Relaxed structures from a DFT study of CH3CCHC(CH2)O adsorbed on Co/Si-terminated CoSi(100) precovered with 15.4 Si per nm²

They can include metastable forms and reference structures, such as a clean host or a free molecule. Learned potentials proposed many of the starting structures, and made any amorphous part.

A slab (C5Co48H6OSi66), relaxed in rev-vdW-DF2 with the first 48 atoms held:
126
Lattice="12.4992 0 0 -3.1248 9.3744 0 0 0 27.5" pbc="T T F"
Co 0 2.219 6
Co 6.25 2.219 6
Co 3.125 5.344 6
Co 9.374 5.344 6
Co 0 8.469 6
Co 6.25 8.469 6
Si 0.983 0 6.055
Si 7.232 0 6.055
Si 4.107 3.125 6.055
Si 10.357 3.125 6.055
Si 0.983 6.25 6.055
Si 7.232 6.25 6.055
Si 4.687 0.58 6.874
Si 10.937 0.58 6.874
Co 2.468 1.562 6.929
Co 8.718 1.562 6.929
Si 1.562 3.704 6.874
Si 7.812 3.704 6.874
Co -0.657 4.687 6.929
Co 5.593 4.687 6.929
Si -1.562 6.829 6.874
Si 4.687 6.829 6.874
Co 2.468 7.812 6.929
Co 8.718 7.812 6.929
Co 4.687 2.468 8.21
Co 10.937 2.468 8.21
Co 1.562 5.593 8.21
Co 7.812 5.593 8.21
Co -1.562 8.718 8.21
Co 4.687 8.718 8.21
Si 0.58 1.562 8.264
Si 6.829 1.562 8.264
Si 3.704 4.687 8.264
Si 9.954 4.687 8.264
Si 0.58 7.812 8.264
Si 6.829 7.812 8.264
Co 5.344 0 9.138
Co 11.594 0 9.138
Si 3.125 0.983 9.084
Si 9.374 0.983 9.084
Co 2.219 3.125 9.138
Co 8.469 3.125 9.138
Si 0 4.107 9.084
Si 6.25 4.107 9.084
Co -0.906 6.25 9.138
Co 5.344 6.25 9.138
Si 3.125 7.232 9.084
Si 9.374 7.232 9.084
Co -0.004 2.21 10.425
Co 6.254 2.212 10.439
Co 3.137 5.347 10.433
Co 9.365 5.321 10.437
Co 0.004 8.453 10.43
Co 6.245 8.464 10.436
Si 4.12 3.136 10.477
Si 10.354 3.125 10.478
Si 7.236 6.246 10.494
Si 0.988 6.256 10.476
Si -2.134 9.37 10.471
Si 4.108 9.372 10.495
Si 4.696 0.585 11.273
Si 10.943 0.581 11.278
Co 2.492 1.571 11.31
Si 1.564 3.706 11.264
Si 7.815 3.7 11.309
Co -0.65 4.69 11.333
Si -1.564 6.826 11.273
Si 4.7 6.821 11.303
Co 8.726 7.817 11.335
Co 8.72 1.56 11.389
Co 5.616 4.698 11.36
Co 2.475 7.806 11.359
Si 0.639 1.563 12.691
Co 10.97 2.434 12.67
Co 4.705 2.478 12.658
Si 3.751 4.688 12.728
Co 1.59 5.539 12.658
Co 7.817 5.579 12.7
Si 6.866 7.811 12.738
Co 4.716 8.631 12.696
Co -1.555 8.708 12.651
Si 6.819 1.516 12.762
Si 9.946 4.609 12.763
Si 0.581 7.762 12.775
Si 3.154 0.88 13.418
Si 9.401 7.139 13.436
Si 9.387 0.865 13.493
Co 2.218 3.108 13.518
Si 6.281 3.992 13.505
Si -0.023 4.066 13.462
Co -0.955 6.197 13.51
Si 3.063 7.131 13.51
Co 2.168 9.347 13.488
Co 11.6 0.024 13.56
Co 8.428 3.006 13.65
Co 5.347 6.203 13.722
Si 11.538 2.003 14.854
Si 4.253 2.76 15.035
Si 1.95 4.983 14.976
Si 7.522 6.201 15.038
Si 4.622 8.409 15.014
Si -1.811 9.165 15.025
Si -0.286 7.345 15.432
Si 5.851 0.972 15.53
Si 8.846 4.317 15.486
Si 4.284 5.095 15.481
Si 1.944 2.054 15.588
Si -1.359 5.21 15.57
Si 2.109 8.092 15.601
Si 8.218 1.758 15.685
Si 8.561 8.265 15.705
Si 10.31 0.68 16.366
Si 0.251 3.605 16.38
Si 5.651 6.773 16.407
C 8.433 3.203 17.038
H 6.269 3.6 17.108
C 9.669 3.435 17.831
C 7.139 3.534 17.779
O 10.71 1.28 17.899
C 10.759 2.649 18.045
C -0.369 3.209 18.215
H 9.786 4.479 18.162
H 7.232 4.507 18.294
H 6.924 2.768 18.542
H 0.32 2.508 18.705
H -0.379 4.17 18.751

A slab (C5Co48H6OSi66), relaxed in rev-vdW-DF2 with the first 48 atoms held:
126
Lattice="12.4992 0 0 -3.1248 9.3744 0 0 0 27.5" pbc="T T F"
Co 0 2.219 6
Co 6.25 2.219 6
Co 3.125 5.344 6
Co 9.374 5.344 6
Co 0 8.469 6
Co 6.25 8.469 6
Si 0.983 0 6.055
Si 7.232 0 6.055
Si 4.107 3.125 6.055
Si 10.357 3.125 6.055
Si 0.983 6.25 6.055
Si 7.232 6.25 6.055
Si 4.687 0.58 6.874
Si 10.937 0.58 6.874
Co 2.468 1.562 6.929
Co 8.718 1.562 6.929
Si 1.562 3.704 6.874
Si 7.812 3.704 6.874
Co -0.657 4.687 6.929
Co 5.593 4.687 6.929
Si -1.562 6.829 6.874
Si 4.687 6.829 6.874
Co 2.468 7.812 6.929
Co 8.718 7.812 6.929
Co 4.687 2.468 8.21
Co 10.937 2.468 8.21
Co 1.562 5.593 8.21
Co 7.812 5.593 8.21
Co -1.562 8.718 8.21
Co 4.687 8.718 8.21
Si 0.58 1.562 8.264
Si 6.829 1.562 8.264
Si 3.704 4.687 8.264
Si 9.954 4.687 8.264
Si 0.58 7.812 8.264
Si 6.829 7.812 8.264
Co 5.344 0 9.138
Co 11.594 0 9.138
Si 3.125 0.983 9.084
Si 9.374 0.983 9.084
Co 2.219 3.125 9.138
Co 8.469 3.125 9.138
Si 0 4.107 9.084
Si 6.25 4.107 9.084
Co -0.906 6.25 9.138
Co 5.344 6.25 9.138
Si 3.125 7.232 9.084
Si 9.374 7.232 9.084
Co 0.017 2.225 10.43
Co 6.249 2.213 10.424
Co 3.12 5.331 10.444
Co -0.003 8.455 10.423
Co 6.259 8.456 10.424
Si 0.989 0.014 10.468
Si 4.106 3.133 10.478
Si 10.366 3.136 10.472
Co 9.376 5.335 10.453
Si 0.981 6.246 10.493
Si 7.238 6.247 10.49
Si 4.111 9.368 10.468
Si 4.679 0.579 11.268
Si 10.951 0.575 11.273
Co 8.73 1.554 11.33
Si 1.573 3.714 11.308
Si 7.813 3.706 11.286
Co 5.61 4.704 11.348
Si -1.563 6.838 11.286
Si 4.699 6.817 11.285
Co 2.485 7.796 11.327
Co 2.468 1.565 11.372
Co -0.661 4.721 11.384
Co 8.73 7.822 11.356
Co 10.983 2.412 12.622
Co 4.681 2.471 12.621
Co 4.724 8.648 12.642
Co -1.562 8.675 12.639
Si 6.826 1.522 12.708
Si 3.736 4.704 12.731
Co 1.55 5.583 12.738
Co 7.814 5.58 12.71
Si 0.581 7.803 12.732
Si 6.85 7.804 12.71
Si 0.621 1.532 12.756
Si 9.944 4.657 12.766
Si 9.346 0.893 13.444
Co 2.215 9.35 13.436
Si 3.181 0.872 13.526
Co 8.435 3.033 13.493
Si -0.008 4.046 13.471
Si 6.276 3.98 13.48
Si 3.089 7.181 13.478
Si 9.348 7.152 13.482
Co 11.502 0 13.638
Co 2.211 3.138 13.63
Co 5.348 6.23 13.694
Co -0.952 6.332 13.878
Si 11.537 2.132 14.888
Si 4.41 2.902 14.93
Si -1.521 8.533 14.926
Si 4.826 8.249 14.979
Si 1.928 5.161 15.12
Si 7.589 6.054 15.071
Si 5.939 1.169 15.372
Si -1.37 4.662 15.448
Si 8.839 4.106 15.507
Si 4.272 5.187 15.466
Si 8.239 1.85 15.579
Si 2.445 8.298 15.618
Si 1.206 2.555 15.655
Si 0.401 7.092 15.711
Si 10.218 0.388 15.775
Si 8.782 8.08 15.797
Si 2.915 0.981 15.989
Si 5.793 6.662 16.482
C 1.121 4.173 16.681
C -0.335 4.525 17.069
O 0.035 6.895 17.35
H -0.78 3.679 17.627
H 3.076 3.887 17.65
C 2.066 4.26 17.881
C -0.504 5.759 17.896
H 2.159 5.295 18.253
H 1.673 3.644 18.709
C -1.141 5.817 19.075
H -1.534 4.911 19.531
H -1.27 6.767 19.592

A slab (C5Co48H6OSi66), relaxed in rev-vdW-DF2 with the first 48 atoms held:
126
Lattice="12.4992 0 0 -3.1248 9.3744 0 0 0 27.5" pbc="T T F"
Co 0 2.219 6
Co 6.25 2.219 6
Co 3.125 5.344 6
Co 9.374 5.344 6
Co 0 8.469 6
Co 6.25 8.469 6
Si 0.983 0 6.055
Si 7.232 0 6.055
Si 4.107 3.125 6.055
Si 10.357 3.125 6.055
Si 0.983 6.25 6.055
Si 7.232 6.25 6.055
Si 4.687 0.58 6.874
Si 10.937 0.58 6.874
Co 2.468 1.562 6.929
Co 8.718 1.562 6.929
Si 1.562 3.704 6.874
Si 7.812 3.704 6.874
Co -0.657 4.687 6.929
Co 5.593 4.687 6.929
Si -1.562 6.829 6.874
Si 4.687 6.829 6.874
Co 2.468 7.812 6.929
Co 8.718 7.812 6.929
Co 4.687 2.468 8.21
Co 10.937 2.468 8.21
Co 1.562 5.593 8.21
Co 7.812 5.593 8.21
Co -1.562 8.718 8.21
Co 4.687 8.718 8.21
Si 0.58 1.562 8.264
Si 6.829 1.562 8.264
Si 3.704 4.687 8.264
Si 9.954 4.687 8.264
Si 0.58 7.812 8.264
Si 6.829 7.812 8.264
Co 5.344 0 9.138
Co 11.594 0 9.138
Si 3.125 0.983 9.084
Si 9.374 0.983 9.084
Co 2.219 3.125 9.138
Co 8.469 3.125 9.138
Si 0 4.107 9.084
Si 6.25 4.107 9.084
Co -0.906 6.25 9.138
Co 5.344 6.25 9.138
Si 3.125 7.232 9.084
Si 9.374 7.232 9.084
Co 0.001 2.214 10.415
Co 6.254 2.201 10.447
Co 3.127 5.346 10.415
Co 9.376 5.335 10.435
Co 0.002 8.456 10.447
Co 6.245 8.465 10.43
Si 4.121 3.111 10.476
Si 10.353 3.138 10.467
Si 0.981 6.264 10.477
Si 7.241 6.254 10.5
Si -2.139 9.367 10.489
Si 4.109 9.373 10.5
Si 4.699 0.575 11.29
Si 10.928 0.577 11.27
Co 2.508 1.547 11.309
Si 1.567 3.699 11.261
Si 7.817 3.708 11.297
Co -0.647 4.694 11.345
Co 5.621 4.688 11.319
Si -1.569 6.836 11.295
Si 4.706 6.829 11.288
Co 8.71 7.821 11.349
Co 8.705 1.56 11.379
Co 2.469 7.833 11.384
Co 10.952 2.446 12.611
Si 3.722 4.641 12.638
Co 1.581 5.555 12.638
Si 0.632 1.593 12.676
Co 4.705 2.407 12.681
Co 7.848 5.571 12.701
Co -1.539 8.732 12.687
Co 4.713 8.668 12.7
Si 6.829 1.526 12.805
Si 9.982 4.641 12.783
Si 0.591 7.795 12.769
Si 6.865 7.808 12.84
Co 11.623 0.057 13.543
Si 3.149 0.878 13.486
Si 9.364 0.883 13.497
Co 2.247 3.058 13.483
Si 0.026 4.04 13.476
Si 6.228 4.014 13.466
Co -0.953 6.218 13.518
Si 3.16 7.071 13.459
Si 9.384 7.16 13.466
Co 8.395 3.099 13.598
Co 5.33 6.147 13.567
Co 2.254 9.259 13.917
Si 11.206 2.08 14.823
Si 4.038 3.049 15.021
Si 1.69 5.557 14.98
Si 4.42 8.855 14.969
Si 0.872 0.065 15.058
Si 8.455 4.797 15.221
Si 4.03 5.38 15.405
Si 6.836 6.518 15.37
Si -0.933 7.541 15.464
Si 1.409 7.848 15.53
Si -1.744 5.39 15.635
Si 5.601 1.402 15.661
Si 1.846 2.162 15.653
Si 8.045 8.568 15.705
Si 7.678 2.592 15.787
Si 0.128 3.894 15.924
Si 9.411 0.965 15.988
Si 4.924 7.12 16.625
O 2.198 7.928 17.088
H 3.976 0.776 17.458
C 5.075 0.881 17.501
C 2.655 9.014 17.726
H 5.377 1.698 18.169
C 4.819 7.936 18.306
C 3.842 8.894 18.497
H 6.939 7.865 18.753
H 7.112 0.292 19.264
C 5.964 7.796 19.265
H 5.942 6.802 19.748
H 5.93 8.558 20.059

A slab (C5Co48H6OSi66), relaxed in rev-vdW-DF2 with the first 48 atoms held:
126
Lattice="12.4992 0 0 -3.1248 9.3744 0 0 0 27.5" pbc="T T F"
Co 0 2.219 6
Co 6.25 2.219 6
Co 3.125 5.344 6
Co 9.374 5.344 6
Co 0 8.469 6
Co 6.25 8.469 6
Si 0.983 0 6.055
Si 7.232 0 6.055
Si 4.107 3.125 6.055
Si 10.357 3.125 6.055
Si 0.983 6.25 6.055
Si 7.232 6.25 6.055
Si 4.687 0.58 6.874
Si 10.937 0.58 6.874
Co 2.468 1.562 6.929
Co 8.718 1.562 6.929
Si 1.562 3.704 6.874
Si 7.812 3.704 6.874
Co -0.657 4.687 6.929
Co 5.593 4.687 6.929
Si -1.562 6.829 6.874
Si 4.687 6.829 6.874
Co 2.468 7.812 6.929
Co 8.718 7.812 6.929
Co 4.687 2.468 8.21
Co 10.937 2.468 8.21
Co 1.562 5.593 8.21
Co 7.812 5.593 8.21
Co -1.562 8.718 8.21
Co 4.687 8.718 8.21
Si 0.58 1.562 8.264
Si 6.829 1.562 8.264
Si 3.704 4.687 8.264
Si 9.954 4.687 8.264
Si 0.58 7.812 8.264
Si 6.829 7.812 8.264
Co 5.344 0 9.138
Co 11.594 0 9.138
Si 3.125 0.983 9.084
Si 9.374 0.983 9.084
Co 2.219 3.125 9.138
Co 8.469 3.125 9.138
Si 0 4.107 9.084
Si 6.25 4.107 9.084
Co -0.906 6.25 9.138
Co 5.344 6.25 9.138
Si 3.125 7.232 9.084
Si 9.374 7.232 9.084
Co -0.006 2.196 10.436
Co 6.256 2.216 10.431
Co 3.127 5.32 10.412
Co 9.381 5.358 10.445
Co -0.009 8.467 10.441
Co 6.266 8.467 10.423
Si 7.238 0.005 10.468
Si 4.115 3.106 10.46
Si 10.36 3.142 10.465
Si 0.984 6.258 10.476
Si 7.246 6.27 10.491
Si -2.146 9.361 10.512
Si 4.697 0.566 11.288
Si 10.945 0.57 11.299
Co 8.716 1.603 11.321
Si 1.547 3.688 11.274
Si 7.819 3.729 11.285
Co -0.645 4.697 11.315
Co 5.629 4.677 11.339
Si -1.549 6.841 11.324
Si 4.684 6.814 11.267
Co 2.459 7.811 11.332
Co 2.464 1.566 11.382
Co 8.731 7.808 11.429
Co 4.692 2.419 12.638
Si 3.712 4.596 12.63
Co 1.615 5.533 12.614
Co 4.71 8.691 12.572
Si 0.576 1.515 12.743
Co 10.92 2.466 12.654
Co 7.859 5.572 12.698
Co -1.571 8.692 12.741
Si 6.847 1.55 12.764
Si 9.998 4.68 12.766
Si 0.619 7.798 12.805
Si 6.829 7.758 12.782
Si 9.305 0.947 13.392
Si -0.033 4.08 13.439
Si 3.161 7.196 13.449
Si 3.154 0.879 13.49
Si 6.236 4.015 13.483
Co 5.273 6.183 13.488
Co 2.265 9.355 13.548
Co 2.127 3.095 13.617
Co 8.382 3.151 13.61
Co -0.845 6.214 13.561
Si 9.424 7.106 13.632
Co 8.377 9.368 13.626
Si 2.485 5.159 14.836
Si 11.436 1.962 14.883
Si 4.642 2.452 15.015
Si 8.104 5.152 14.962
Si -1.472 8.994 15.169
Si 5.164 7.617 15.302
Si 4.794 4.798 15.415
Si 0.22 7.384 15.461
Si 6.886 9.339 15.512
Si 6.319 0.937 15.55
Si 8.528 1.953 15.6
Si 0.839 3.319 15.646
Si -0.616 5.227 15.719
Si 2.619 8.061 15.68
Si 8.898 8.074 15.79
Si 2.534 1.741 15.859
Si 9.774 4.54 16.526
Si 6.425 6.01 16.505
C 9.093 2.868 17.22
H 10.894 1.689 17.703
C 7.911 3.498 17.909
O 9.207 5.451 17.878
H 6.988 2.946 18.114
C 9.975 2.061 18.182
C 8.008 4.827 18.185
C 6.88 5.76 18.383
H 9.425 1.19 18.58
H 6.022 5.3 18.893
H 7.173 6.7 18.869
H 10.264 2.689 19.041
